Relaxed surfaces of CaCu7O12 (Im-3)

Miller indices refer to the conventional cell with roughly a = 7.3 Å. A slab's termination, or an adsorbate's site, needn't be the most stable one. Unless it was free, the lattice is the bulk crystal's, which may come from another functional.

A (110) slab (4 Ca, 28 Cu and 48 O atoms), relaxed in RPBE with the first 54 atoms held:
80
Lattice="7.4041 0 0 0 10.4709 0 0 0 24.7597" pbc="T T F"
O 1.395 4.129 6.25
O 6.009 4.129 6.25
O 2.307 9.365 6.25
O 5.097 9.365 6.25
O 3.702 2.833 6.44
O 0 8.069 6.44
Cu 0 5.095 7.022
Cu 3.702 10.33 7.022
Cu 1.891 2.586 7.146
Cu 5.513 2.586 7.146
Cu 1.811 7.822 7.146
Cu 5.593 7.822 7.146
Ca 3.702 5.057 7.264
Ca 0 10.292 7.264
O 2.267 0.85 7.789
O 5.137 0.85 7.789
O 0 2.338 7.777
O 1.435 6.086 7.789
O 5.969 6.086 7.789
O 3.702 7.573 7.777
O 2.413 3.629 8.868
O 4.991 3.629 8.868
O 1.289 8.864 8.868
O 6.115 8.864 8.868
O 0 0.731 9.685
O 3.702 5.967 9.685
Cu 1.851 0 9.776
Cu 5.553 0 9.776
Cu 0 2.618 9.776
Cu 3.702 2.618 9.776
Cu 1.851 5.235 9.776
Cu 5.553 5.235 9.776
Cu 0 7.853 9.776
Cu 3.702 7.853 9.776
O 0 4.504 9.866
O 3.702 9.74 9.866
O 2.432 1.629 10.764
O 4.972 1.629 10.764
O 1.27 6.865 10.764
O 6.134 6.865 10.764
O 2.304 4.338 11.495
O 5.1 4.338 11.495
O 1.398 9.573 11.495
O 6.006 9.573 11.495
O 0 2.708 11.662
O 3.702 7.944 11.662
Cu 0 0 12.393
Ca 3.702 0 12.393
Cu 1.851 2.618 12.393
Cu 5.553 2.618 12.393
Ca 0 5.235 12.393
Cu 3.702 5.235 12.393
Cu 1.851 7.853 12.393
Cu 5.553 7.853 12.393
O 1.387 0.924 13.245
O 6.017 0.924 13.245
O 3.702 2.466 13.161
O 2.315 6.16 13.245
O 5.09 6.16 13.245
O 0 7.702 13.161
O 1.264 3.657 14.143
O 6.14 3.657 14.143
O 2.438 8.892 14.143
O 4.966 8.892 14.143
Cu 0 2.551 15.025
Cu 3.702 7.787 15.025
Cu 3.702 2.47 15.061
Cu 1.94 5.201 15.063
Cu 5.464 5.201 15.063
Cu 0 7.706 15.061
Cu 1.762 10.437 15.063
Cu 5.642 10.437 15.063
O 3.702 0.633 15.21
O 0 5.868 15.21
O 3.702 4.3 15.368
O 0 9.536 15.368
O 1.327 1.574 15.882
O 6.077 1.574 15.882
O 2.375 6.809 15.882
O 5.029 6.809 15.882

A (110) slab with O added as an adsorbate (4 Ca, 28 Cu and 49 O atoms), relaxed in RPBE with the first 54 atoms held:
81
Lattice="7.4041 0 0 0 10.4709 0 0 0 24.7597" pbc="T T F"
O 1.395 4.129 6.25
O 6.009 4.129 6.25
O 2.307 9.365 6.25
O 5.097 9.365 6.25
O 3.702 2.833 6.44
O 0 8.069 6.44
Cu 0 5.095 7.022
Cu 3.702 10.33 7.022
Cu 1.891 2.586 7.146
Cu 5.513 2.586 7.146
Cu 1.811 7.822 7.146
Cu 5.593 7.822 7.146
Ca 3.702 5.057 7.264
Ca 0 10.292 7.264
O 2.267 0.85 7.789
O 5.137 0.85 7.789
O 0 2.338 7.777
O 1.435 6.086 7.789
O 5.969 6.086 7.789
O 3.702 7.573 7.777
O 2.413 3.629 8.868
O 4.991 3.629 8.868
O 1.289 8.864 8.868
O 6.115 8.864 8.868
O 0 0.731 9.685
O 3.702 5.967 9.685
Cu 1.851 0 9.776
Cu 5.553 0 9.776
Cu 0 2.618 9.776
Cu 3.702 2.618 9.776
Cu 1.851 5.235 9.776
Cu 5.553 5.235 9.776
Cu 0 7.853 9.776
Cu 3.702 7.853 9.776
O 0 4.504 9.866
O 3.702 9.74 9.866
O 2.432 1.629 10.764
O 4.972 1.629 10.764
O 1.27 6.865 10.764
O 6.134 6.865 10.764
O 2.304 4.338 11.495
O 5.1 4.338 11.495
O 1.398 9.573 11.495
O 6.006 9.573 11.495
O 0 2.708 11.662
O 3.702 7.944 11.662
Cu 0 0 12.393
Ca 3.702 0 12.393
Cu 1.851 2.618 12.393
Cu 5.553 2.618 12.393
Ca 0 5.235 12.393
Cu 3.702 5.235 12.393
Cu 1.851 7.853 12.393
Cu 5.553 7.853 12.393
O 3.702 2.427 13.145
O 1.384 0.939 13.241
O 6.022 0.94 13.243
O 0.001 7.705 13.174
O 2.32 6.136 13.271
O 5.085 6.136 13.271
O 2.439 8.92 14.122
O 4.968 8.921 14.119
O 1.31 3.694 14.255
O 6.089 3.69 14.263
Cu 3.705 2.484 14.998
Cu 3.705 7.847 15.028
Cu 0.001 2.596 15.062
Cu 1.822 5.342 15.076
Cu 5.584 5.342 15.078
Cu 0 7.78 15.09
Cu 1.759 10.458 15.058
Cu 5.649 10.459 15.058
O 3.703 0.626 15.191
O 0.002 5.964 15.331
O 0.003 9.586 15.365
O 3.705 4.363 15.627
O 6.139 1.546 15.906
O 1.275 1.551 15.903
O 2.361 6.908 15.906
O 5.055 6.915 15.903
O 3.705 3.459 16.642

A (110) slab with O added as an adsorbate (4 Ca, 28 Cu and 49 O atoms), relaxed in RPBE with the first 54 atoms held:
81
Lattice="7.4041 0 0 0 10.4709 0 0 0 24.7597" pbc="T T F"
O 1.395 4.129 6.25
O 6.009 4.129 6.25
O 2.307 9.365 6.25
O 5.097 9.365 6.25
O 3.702 2.833 6.44
O 0 8.069 6.44
Cu 0 5.095 7.022
Cu 3.702 10.33 7.022
Cu 1.891 2.586 7.146
Cu 5.513 2.586 7.146
Cu 1.811 7.822 7.146
Cu 5.593 7.822 7.146
Ca 3.702 5.057 7.264
Ca 0 10.292 7.264
O 2.267 0.85 7.789
O 5.137 0.85 7.789
O 0 2.338 7.777
O 1.435 6.086 7.789
O 5.969 6.086 7.789
O 3.702 7.573 7.777
O 2.413 3.629 8.868
O 4.991 3.629 8.868
O 1.289 8.864 8.868
O 6.115 8.864 8.868
O 0 0.731 9.685
O 3.702 5.967 9.685
Cu 1.851 0 9.776
Cu 5.553 0 9.776
Cu 0 2.618 9.776
Cu 3.702 2.618 9.776
Cu 1.851 5.235 9.776
Cu 5.553 5.235 9.776
Cu 0 7.853 9.776
Cu 3.702 7.853 9.776
O 0 4.504 9.866
O 3.702 9.74 9.866
O 2.432 1.629 10.764
O 4.972 1.629 10.764
O 1.27 6.865 10.764
O 6.134 6.865 10.764
O 2.304 4.338 11.495
O 5.1 4.338 11.495
O 1.398 9.573 11.495
O 6.006 9.573 11.495
O 0 2.708 11.662
O 3.702 7.944 11.662
Cu 0 0 12.393
Ca 3.702 0 12.393
Cu 1.851 2.618 12.393
Cu 5.553 2.618 12.393
Ca 0 5.235 12.393
Cu 3.702 5.235 12.393
Cu 1.851 7.853 12.393
Cu 5.553 7.853 12.393
O 3.702 2.437 13.172
O 2.31 6.163 13.237
O 5.095 6.163 13.237
O 0 7.697 13.204
O 1.4 0.908 13.272
O 6.004 0.908 13.272
O 2.465 8.981 14.14
O 4.939 8.981 14.14
O 1.31 3.631 14.166
O 6.094 3.631 14.166
Cu 0 2.578 15.012
Cu 3.702 2.571 15.028
Cu 1.938 5.221 15.049
Cu 5.466 5.221 15.049
Cu 3.702 7.847 15.032
Cu 0 7.584 15.136
Cu 1.562 10.387 15.062
Cu 5.842 10.387 15.062
O 0 5.768 15.2
O 3.702 4.414 15.352
O 0 9.355 15.559
O 3.702 0.715 15.723
O 2.327 6.874 15.842
O 5.077 6.874 15.842
O 1.178 1.489 15.896
O 6.226 1.489 15.896
O 3.702 1.643 16.691

A (110) slab with O added as an adsorbate (4 Ca, 28 Cu and 49 O atoms), relaxed in RPBE with the first 56 atoms held:
81
Lattice="7.4041 0 0 0 10.4709 0 0 0 24.7597" pbc="T T F"
O 1.33 1.582 6.38
O 6.075 1.582 6.38
O 2.373 6.818 6.38
O 5.032 6.818 6.38
O 3.702 4.317 6.9
O 0 9.552 6.9
O 3.702 0.651 7.095
O 0 5.886 7.095
Cu 3.702 2.492 7.226
Cu 0 2.559 7.231
Cu 1.937 5.214 7.203
Cu 5.467 5.214 7.203
Cu 0 7.728 7.226
Cu 3.702 7.795 7.231
Cu 1.765 10.449 7.203
Cu 5.639 10.449 7.203
O 1.266 3.66 8.114
O 6.138 3.66 8.114
O 2.436 8.895 8.114
O 4.968 8.895 8.114
O 1.391 0.927 9.018
O 6.013 0.927 9.018
O 2.311 6.162 9.018
O 5.093 6.162 9.018
O 3.702 2.527 9.135
O 0 7.763 9.135
Cu 0 0 9.866
Ca 3.702 0 9.866
Cu 1.851 2.618 9.866
Cu 5.553 2.618 9.866
Ca 0 5.235 9.866
Cu 3.702 5.235 9.866
Cu 1.851 7.853 9.866
Cu 5.553 7.853 9.866
O 0 2.708 10.598
O 3.702 7.944 10.598
O 2.304 4.338 10.764
O 5.1 4.338 10.764
O 1.398 9.573 10.764
O 6.006 9.573 10.764
O 2.432 1.629 11.495
O 4.972 1.629 11.495
O 1.27 6.865 11.495
O 6.134 6.865 11.495
O 0 4.504 12.393
O 3.702 9.74 12.393
Cu 1.851 0 12.484
Cu 5.553 0 12.484
Cu 0 2.618 12.484
Cu 3.702 2.618 12.484
Cu 1.851 5.235 12.484
Cu 5.553 5.235 12.484
Cu 0 7.853 12.484
Cu 3.702 7.853 12.484
O 0 0.731 12.575
O 3.702 5.967 12.575
O 2.399 3.602 13.415
O 4.953 3.642 13.416
O 1.296 8.877 13.401
O 6.116 8.874 13.404
O 6.015 6.047 14.402
O 1.477 6.06 14.409
O 7.131 2.72 14.456
O 3.738 7.567 14.481
O 2.548 0.928 14.71
O 5.199 0.899 14.77
Ca 3.688 5.117 14.99
Cu 5.634 7.74 15.115
Cu 1.866 7.778 15.1
Ca 7.393 10.098 15.127
O 0.433 1.927 15.339
Cu 5.399 2.699 15.276
Cu 0.059 5.11 15.271
Cu 3.822 10.286 15.415
Cu 2.163 2.569 15.515
O 0.054 7.894 15.841
O 2.33 9.308 16.025
O 1.526 4.243 16.118
O 6.012 4.28 16.102
O 5.2 9.242 16.088
O 3.821 3.017 16.153

A (110) slab with O added as an adsorbate (4 Ca, 28 Cu and 49 O atoms), relaxed in RPBE with the first 56 atoms held:
81
Lattice="7.4041 0 0 0 10.4709 0 0 0 24.7597" pbc="T T F"
O 1.33 1.582 6.38
O 6.075 1.582 6.38
O 2.373 6.818 6.38
O 5.032 6.818 6.38
O 3.702 4.317 6.9
O 0 9.552 6.9
O 3.702 0.651 7.095
O 0 5.886 7.095
Cu 3.702 2.492 7.226
Cu 0 2.559 7.231
Cu 1.937 5.214 7.203
Cu 5.467 5.214 7.203
Cu 0 7.728 7.226
Cu 3.702 7.795 7.231
Cu 1.765 10.449 7.203
Cu 5.639 10.449 7.203
O 1.266 3.66 8.114
O 6.138 3.66 8.114
O 2.436 8.895 8.114
O 4.968 8.895 8.114
O 1.391 0.927 9.018
O 6.013 0.927 9.018
O 2.311 6.162 9.018
O 5.093 6.162 9.018
O 3.702 2.527 9.135
O 0 7.763 9.135
Cu 0 0 9.866
Ca 3.702 0 9.866
Cu 1.851 2.618 9.866
Cu 5.553 2.618 9.866
Ca 0 5.235 9.866
Cu 3.702 5.235 9.866
Cu 1.851 7.853 9.866
Cu 5.553 7.853 9.866
O 0 2.708 10.598
O 3.702 7.944 10.598
O 2.304 4.338 10.764
O 5.1 4.338 10.764
O 1.398 9.573 10.764
O 6.006 9.573 10.764
O 2.432 1.629 11.495
O 4.972 1.629 11.495
O 1.27 6.865 11.495
O 6.134 6.865 11.495
O 0 4.504 12.393
O 3.702 9.74 12.393
Cu 1.851 0 12.484
Cu 5.553 0 12.484
Cu 0 2.618 12.484
Cu 3.702 2.618 12.484
Cu 1.851 5.235 12.484
Cu 5.553 5.235 12.484
Cu 0 7.853 12.484
Cu 3.702 7.853 12.484
O 0 0.731 12.575
O 3.702 5.967 12.575
O 2.414 3.64 13.438
O 5 3.62 13.385
O 1.286 8.842 13.396
O 6.118 8.874 13.388
O 2.312 0.777 14.304
O 5.952 6.139 14.341
O 5.167 0.846 14.462
O 0.032 2.418 14.485
O 3.688 7.589 14.48
O 1.44 6.03 14.613
Ca 3.794 5.096 14.932
Ca 0.005 10.283 14.981
Cu 1.96 2.478 15.093
Cu 5.505 2.602 15.109
Cu 1.8 7.804 15.136
Cu 5.565 7.845 15.09
Cu 3.712 10.298 15.178
Cu 7.251 5.227 15.352
O 3.684 2.83 15.797
O 7.381 8.055 15.825
O 5.859 4.204 16.022
O 2.287 9.383 15.974
O 5.088 9.368 16.021
O 1.108 4.583 16.676
O 1.281 3.296 16.753

A (110) slab with CO added as an adsorbate (1 C, 4 Ca, 28 Cu and 49 O atoms), relaxed in RPBE with the first 54 atoms held:
82
Lattice="7.4041 0 0 0 10.4709 0 0 0 24.7597" pbc="T T F"
O 1.395 4.129 6.25
O 6.009 4.129 6.25
O 2.307 9.365 6.25
O 5.097 9.365 6.25
O 3.702 2.833 6.44
O 0 8.069 6.44
Cu 0 5.095 7.022
Cu 3.702 10.33 7.022
Cu 1.891 2.586 7.146
Cu 5.513 2.586 7.146
Cu 1.811 7.822 7.146
Cu 5.593 7.822 7.146
Ca 3.702 5.057 7.264
Ca 0 10.292 7.264
O 2.267 0.85 7.789
O 5.137 0.85 7.789
O 0 2.338 7.777
O 1.435 6.086 7.789
O 5.969 6.086 7.789
O 3.702 7.573 7.777
O 2.413 3.629 8.868
O 4.991 3.629 8.868
O 1.289 8.864 8.868
O 6.115 8.864 8.868
O 0 0.731 9.685
O 3.702 5.967 9.685
Cu 1.851 0 9.776
Cu 5.553 0 9.776
Cu 0 2.618 9.776
Cu 3.702 2.618 9.776
Cu 1.851 5.235 9.776
Cu 5.553 5.235 9.776
Cu 0 7.853 9.776
Cu 3.702 7.853 9.776
O 0 4.504 9.866
O 3.702 9.74 9.866
O 2.432 1.629 10.764
O 4.972 1.629 10.764
O 1.27 6.865 10.764
O 6.134 6.865 10.764
O 2.304 4.338 11.495
O 5.1 4.338 11.495
O 1.398 9.573 11.495
O 6.006 9.573 11.495
O 0 2.708 11.662
O 3.702 7.944 11.662
Cu 0 0 12.393
Ca 3.702 0 12.393
Cu 1.851 2.618 12.393
Cu 5.553 2.618 12.393
Ca 0 5.235 12.393
Cu 3.702 5.235 12.393
Cu 1.851 7.853 12.393
Cu 5.553 7.853 12.393
O 0.001 7.697 13.129
O 1.386 0.921 13.246
O 6.014 0.918 13.245
O 3.702 2.443 13.163
O 2.339 6.181 13.297
O 5.066 6.178 13.299
O 1.25 3.64 14.073
O 6.151 3.628 14.08
O 2.393 8.882 14.183
O 5.016 8.884 14.183
Cu 0.01 2.545 14.993
Cu 0.003 7.753 14.988
Cu 3.705 7.894 15.035
Cu 3.667 2.451 15.072
Cu 1.899 5.144 15.067
Cu 5.496 5.136 15.064
Cu 1.779 10.464 15.081
Cu 5.641 10.467 15.075
O 3.7 0.618 15.21
O 0 5.91 15.184
O 3.687 4.287 15.315
O 0.007 9.563 15.369
O 1.37 1.627 15.873
O 6.08 1.606 15.88
O 2.604 6.779 16.238
O 4.801 6.772 16.238
C 3.702 6.393 16.954
O 3.699 5.841 18.026

A (110) slab with CO added as an adsorbate (1 C, 4 Ca, 28 Cu and 49 O atoms), relaxed in RPBE with the first 56 atoms held:
82
Lattice="7.4041 0 0 0 10.4709 0 0 0 24.7597" pbc="T T F"
O 1.33 1.582 6.38
O 6.075 1.582 6.38
O 2.373 6.818 6.38
O 5.032 6.818 6.38
O 3.702 4.317 6.9
O 0 9.552 6.9
O 3.702 0.651 7.095
O 0 5.886 7.095
Cu 3.702 2.492 7.226
Cu 0 2.559 7.231
Cu 1.937 5.214 7.203
Cu 5.467 5.214 7.203
Cu 0 7.728 7.226
Cu 3.702 7.795 7.231
Cu 1.765 10.449 7.203
Cu 5.639 10.449 7.203
O 1.266 3.66 8.114
O 6.138 3.66 8.114
O 2.436 8.895 8.114
O 4.968 8.895 8.114
O 1.391 0.927 9.018
O 6.013 0.927 9.018
O 2.311 6.162 9.018
O 5.093 6.162 9.018
O 3.702 2.527 9.135
O 0 7.763 9.135
Cu 0 0 9.866
Ca 3.702 0 9.866
Cu 1.851 2.618 9.866
Cu 5.553 2.618 9.866
Ca 0 5.235 9.866
Cu 3.702 5.235 9.866
Cu 1.851 7.853 9.866
Cu 5.553 7.853 9.866
O 0 2.708 10.598
O 3.702 7.944 10.598
O 2.304 4.338 10.764
O 5.1 4.338 10.764
O 1.398 9.573 10.764
O 6.006 9.573 10.764
O 2.432 1.629 11.495
O 4.972 1.629 11.495
O 1.27 6.865 11.495
O 6.134 6.865 11.495
O 0 4.504 12.393
O 3.702 9.74 12.393
Cu 1.851 0 12.484
Cu 5.553 0 12.484
Cu 0 2.618 12.484
Cu 3.702 2.618 12.484
Cu 1.851 5.235 12.484
Cu 5.553 5.235 12.484
Cu 0 7.853 12.484
Cu 3.702 7.853 12.484
O 0 0.731 12.575
O 3.702 5.967 12.575
O 2.419 3.619 13.401
O 4.985 3.619 13.401
O 1.297 8.89 13.423
O 6.109 8.89 13.424
O 1.413 6.021 14.36
O 5.992 6.025 14.358
O 2.252 0.858 14.542
O 5.152 0.856 14.544
O -0.001 2.368 14.501
O 3.701 7.666 14.462
Ca 0 10.383 14.877
Ca 3.703 5.064 15.021
Cu 1.747 7.778 15.018
Cu 5.655 7.78 15.021
Cu 1.885 2.604 15.152
Cu 5.518 2.603 15.153
Cu 7.403 5.051 15.186
Cu 3.701 0.052 15.391
O -0.001 8.107 15.721
O 3.702 2.835 15.874
O 1.409 4.155 16.014
O 5.993 4.157 16.015
O 4.796 9.347 16.471
O 2.602 9.355 16.471
C 3.697 8.736 16.974
O 3.693 7.759 17.698

A (110) slab with S added as an adsorbate (4 Ca, 28 Cu, 48 O and 1 S atoms), relaxed in RPBE with the first 40 atoms held:
81
Lattice="7.4041 0 0 0 10.4709 0 0 0 24.7597" pbc="T T F"
O 1.33 1.582 6.38
O 6.075 1.582 6.38
O 2.373 6.818 6.38
O 5.032 6.818 6.38
O 3.702 4.317 6.9
O 0 9.552 6.9
O 3.702 0.651 7.095
O 0 5.886 7.095
Cu 3.702 2.492 7.226
Cu 0 2.559 7.231
Cu 1.937 5.214 7.203
Cu 5.467 5.214 7.203
Cu 0 7.728 7.226
Cu 3.702 7.795 7.231
Cu 1.765 10.449 7.203
Cu 5.639 10.449 7.203
O 1.266 3.66 8.114
O 6.138 3.66 8.114
O 2.436 8.895 8.114
O 4.968 8.895 8.114
O 1.391 0.927 9.018
O 6.013 0.927 9.018
O 2.311 6.162 9.018
O 5.093 6.162 9.018
O 3.702 2.527 9.135
O 0 7.763 9.135
Cu 0 0 9.866
Ca 3.702 0 9.866
Cu 1.851 2.618 9.866
Cu 5.553 2.618 9.866
Ca 0 5.235 9.866
Cu 3.702 5.235 9.866
Cu 1.851 7.853 9.866
Cu 5.553 7.853 9.866
O 0 2.708 10.598
O 3.702 7.944 10.598
O 2.304 4.338 10.764
O 5.1 4.338 10.764
O 1.398 9.573 10.764
O 6.006 9.573 10.764
O 1.26 6.794 11.501
O 6.144 6.794 11.501
O 2.438 1.569 11.558
O 4.966 1.569 11.558
Cu 0 7.868 12.389
O 3.702 9.713 12.414
Cu 3.702 2.556 12.498
Cu 1.928 5.209 12.489
Cu 5.477 5.209 12.489
O 3.702 5.959 12.523
Cu 3.702 7.841 12.496
Cu 1.863 10.43 12.514
Cu 5.541 10.43 12.514
O 0 0.71 12.559
Cu 0 2.589 12.588
O 0 4.598 12.857
O 1.272 8.809 13.381
O 6.132 8.809 13.381
O 2.432 3.549 13.482
O 4.972 3.549 13.482
O 2.296 0.706 14.416
O 5.108 0.706 14.416
O 0 2.296 14.5
Cu 0 5.786 14.52
O 1.772 5.961 14.47
O 5.632 5.961 14.47
O 3.702 7.701 14.46
Cu 1.806 2.451 14.993
Cu 5.598 2.451 14.993
Ca 3.702 4.917 15.005
Ca 0 10.135 14.964
Cu 1.942 7.726 15.146
Cu 5.462 7.726 15.146
Cu 3.702 10.222 15.299
O 0 7.295 15.668
O 2.201 9.279 16.045
O 5.203 9.279 16.045
O 2.481 3.412 16.578
O 4.923 3.412 16.578
O 3.702 1.381 17.424
S 3.702 2.865 17.456

A (110) slab with CO2H added as an adsorbate (1 C, 4 Ca, 28 Cu, 1 H and 50 O atoms), relaxed in RPBE with the first 40 atoms held:
84
Lattice="7.4041 0 0 0 10.4709 0 0 0 24.7597" pbc="T T F"
O 1.395 4.129 6.25
O 6.009 4.129 6.25
O 2.307 9.365 6.25
O 5.097 9.365 6.25
O 3.702 2.833 6.44
O 0 8.069 6.44
Cu 0 5.095 7.022
Cu 3.702 10.33 7.022
Cu 1.891 2.586 7.146
Cu 5.513 2.586 7.146
Cu 1.811 7.822 7.146
Cu 5.593 7.822 7.146
Ca 3.702 5.057 7.264
Ca 0 10.292 7.264
O 2.267 0.85 7.789
O 5.137 0.85 7.789
O 0 2.338 7.777
O 1.435 6.086 7.789
O 5.969 6.086 7.789
O 3.702 7.573 7.777
O 2.413 3.629 8.868
O 4.991 3.629 8.868
O 1.289 8.864 8.868
O 6.115 8.864 8.868
O 0 0.731 9.685
O 3.702 5.967 9.685
Cu 1.851 0 9.776
Cu 5.553 0 9.776
Cu 0 2.618 9.776
Cu 3.702 2.618 9.776
Cu 1.851 5.235 9.776
Cu 5.553 5.235 9.776
Cu 0 7.853 9.776
Cu 3.702 7.853 9.776
O 0 4.504 9.866
O 3.702 9.74 9.866
O 2.432 1.629 10.764
O 4.972 1.629 10.764
O 1.27 6.865 10.764
O 6.134 6.865 10.764
O 5.083 4.334 11.559
O 2.271 4.366 11.621
O 1.435 9.547 11.622
O 5.996 9.571 11.592
O 0.003 2.763 11.668
O 3.697 8.007 11.691
Ca 3.709 0.04 12.35
Cu 0.012 0.037 12.395
Cu 1.857 2.627 12.428
Cu 5.542 2.643 12.397
Ca 0.014 5.263 12.436
Cu 3.704 5.305 12.399
Cu 5.553 7.886 12.425
Cu 1.859 7.863 12.45
O 1.415 0.937 13.247
O 6.039 0.987 13.235
O 3.698 2.444 13.192
O 5.116 6.206 13.219
O 7.391 7.726 13.223
O 2.41 6.258 13.367
O 1.278 3.574 14.15
O 6.141 3.69 14.109
O 4.889 8.96 14.145
O 2.281 8.778 14.532
Cu 7.332 2.56 15.025
Cu 5.513 5.234 15.037
O 0.092 5.817 15.046
Cu 5.556 0.009 15.089
Cu 3.857 2.469 15.093
Cu 1.928 5.09 15.099
Cu 0.059 7.737 15.096
Cu 3.77 7.838 15.132
Cu 1.72 0.007 15.15
O 3.675 0.644 15.29
O 7.322 9.658 15.276
O 3.762 4.298 15.381
O 5.163 6.867 15.84
O 1.194 1.578 15.938
O 5.925 1.676 15.887
O 2.521 6.599 16.42
O 0.586 7.677 17.025
C 1.696 7.148 17.274
H 2.957 6.709 18.601
O 2.086 7.151 18.568

A (110) slab with CO2H added as an adsorbate (1 C, 4 Ca, 28 Cu, 1 H and 50 O atoms), relaxed in RPBE with the first 40 atoms held:
84
Lattice="7.4041 0 0 0 10.4709 0 0 0 24.7597" pbc="T T F"
O 1.33 1.582 6.38
O 6.075 1.582 6.38
O 2.373 6.818 6.38
O 5.032 6.818 6.38
O 3.702 4.317 6.9
O 0 9.552 6.9
O 3.702 0.651 7.095
O 0 5.886 7.095
Cu 3.702 2.492 7.226
Cu 0 2.559 7.231
Cu 1.937 5.214 7.203
Cu 5.467 5.214 7.203
Cu 0 7.728 7.226
Cu 3.702 7.795 7.231
Cu 1.765 10.449 7.203
Cu 5.639 10.449 7.203
O 1.266 3.66 8.114
O 6.138 3.66 8.114
O 2.436 8.895 8.114
O 4.968 8.895 8.114
O 1.391 0.927 9.018
O 6.013 0.927 9.018
O 2.311 6.162 9.018
O 5.093 6.162 9.018
O 3.702 2.527 9.135
O 0 7.763 9.135
Cu 0 0 9.866
Ca 3.702 0 9.866
Cu 1.851 2.618 9.866
Cu 5.553 2.618 9.866
Ca 0 5.235 9.866
Cu 3.702 5.235 9.866
Cu 1.851 7.853 9.866
Cu 5.553 7.853 9.866
O 0 2.708 10.598
O 3.702 7.944 10.598
O 2.304 4.338 10.764
O 5.1 4.338 10.764
O 1.398 9.573 10.764
O 6.006 9.573 10.764
O 2.447 1.62 11.549
O 4.956 1.621 11.549
O 1.255 6.839 11.529
O 6.149 6.839 11.528
Cu 0 7.917 12.417
Cu 1.861 0.027 12.493
Cu 5.541 0.028 12.492
Cu 0 2.614 12.511
Cu 3.701 2.676 12.471
O 0 4.506 12.501
Cu 1.844 5.259 12.516
Cu 5.56 5.26 12.515
Cu 3.701 7.857 12.538
O 3.701 9.746 12.48
O 7.403 0.741 12.553
O 3.702 5.982 12.6
O 1.284 8.897 13.368
O 6.118 8.897 13.367
O 2.438 3.655 13.45
O 4.964 3.655 13.45
O 2.254 0.894 14.476
O 5.146 0.896 14.475
O -0.001 2.349 14.462
O 1.438 6.147 14.5
O 5.965 6.148 14.498
O 3.701 7.613 14.519
Ca 3.703 5.173 15.022
Ca 7.402 10.306 14.965
Cu 1.795 2.616 15.11
Cu 5.604 2.618 15.108
Cu 1.809 7.873 15.137
Cu 5.593 7.874 15.137
Cu 7.402 5.164 15.226
Cu 3.701 10.381 15.242
O 7.403 8.123 15.842
O 1.32 4.141 15.983
O 6.078 4.142 15.982
O 2.302 9.422 16.019
O 5.1 9.423 16.02
O 3.693 2.726 16.214
C 3.679 3.392 17.361
O 3.698 4.628 17.457
O 3.64 2.58 18.447
H 3.629 3.167 19.227

A (110) slab with CO2H added as an adsorbate (1 C, 4 Ca, 28 Cu, 1 H and 50 O atoms), relaxed in RPBE with the first 40 atoms held:
84
Lattice="7.4041 0 0 0 10.4709 0 0 0 24.7597" pbc="T T F"
O 1.33 1.582 6.38
O 6.075 1.582 6.38
O 2.373 6.818 6.38
O 5.032 6.818 6.38
O 3.702 4.317 6.9
O 0 9.552 6.9
O 3.702 0.651 7.095
O 0 5.886 7.095
Cu 3.702 2.492 7.226
Cu 0 2.559 7.231
Cu 1.937 5.214 7.203
Cu 5.467 5.214 7.203
Cu 0 7.728 7.226
Cu 3.702 7.795 7.231
Cu 1.765 10.449 7.203
Cu 5.639 10.449 7.203
O 1.266 3.66 8.114
O 6.138 3.66 8.114
O 2.436 8.895 8.114
O 4.968 8.895 8.114
O 1.391 0.927 9.018
O 6.013 0.927 9.018
O 2.311 6.162 9.018
O 5.093 6.162 9.018
O 3.702 2.527 9.135
O 0 7.763 9.135
Cu 0 0 9.866
Ca 3.702 0 9.866
Cu 1.851 2.618 9.866
Cu 5.553 2.618 9.866
Ca 0 5.235 9.866
Cu 3.702 5.235 9.866
Cu 1.851 7.853 9.866
Cu 5.553 7.853 9.866
O 0 2.708 10.598
O 3.702 7.944 10.598
O 2.304 4.338 10.764
O 5.1 4.338 10.764
O 1.398 9.573 10.764
O 6.006 9.573 10.764
O 2.455 1.608 11.533
O 4.979 1.633 11.532
O 1.25 6.834 11.525
O 6.146 6.851 11.539
Cu 3.703 2.687 12.423
Cu 0.008 7.898 12.435
O 3.7 9.775 12.399
Cu 1.89 0.024 12.536
Cu 5.547 0.035 12.47
Cu 0.006 2.611 12.536
O 7.372 4.49 12.468
Cu 1.832 5.231 12.502
Cu 5.544 5.274 12.508
Cu 3.711 7.886 12.518
O 0.039 0.738 12.601
O 3.702 6.008 12.621
O 2.405 3.618 13.381
O 4.956 3.688 13.393
O 1.314 8.841 13.444
O 6.132 8.919 13.357
O 1.387 6.034 14.281
O 5.085 0.937 14.401
O 3.701 7.804 14.444
O 7.399 2.361 14.52
O 5.941 6.134 14.492
O 2.271 0.799 14.677
Ca 7.313 10.395 14.945
Cu 1.792 7.874 15.029
Cu 5.506 2.646 15.127
Ca 3.645 5.125 15.05
Cu 5.655 7.905 15.086
Cu 1.906 2.582 15.163
Cu 0.006 5.096 15.173
Cu 3.84 10.45 15.416
O 0.06 8.147 15.76
O 3.713 2.884 15.86
O 1.413 4.167 15.974
O 6.01 4.187 16.017
O 5.291 9.479 16.045
O 2.566 7.492 16.875
O 2.693 9.769 16.933
C 2.798 8.597 17.456
O 3.133 8.509 18.762
H 3.344 9.414 19.058
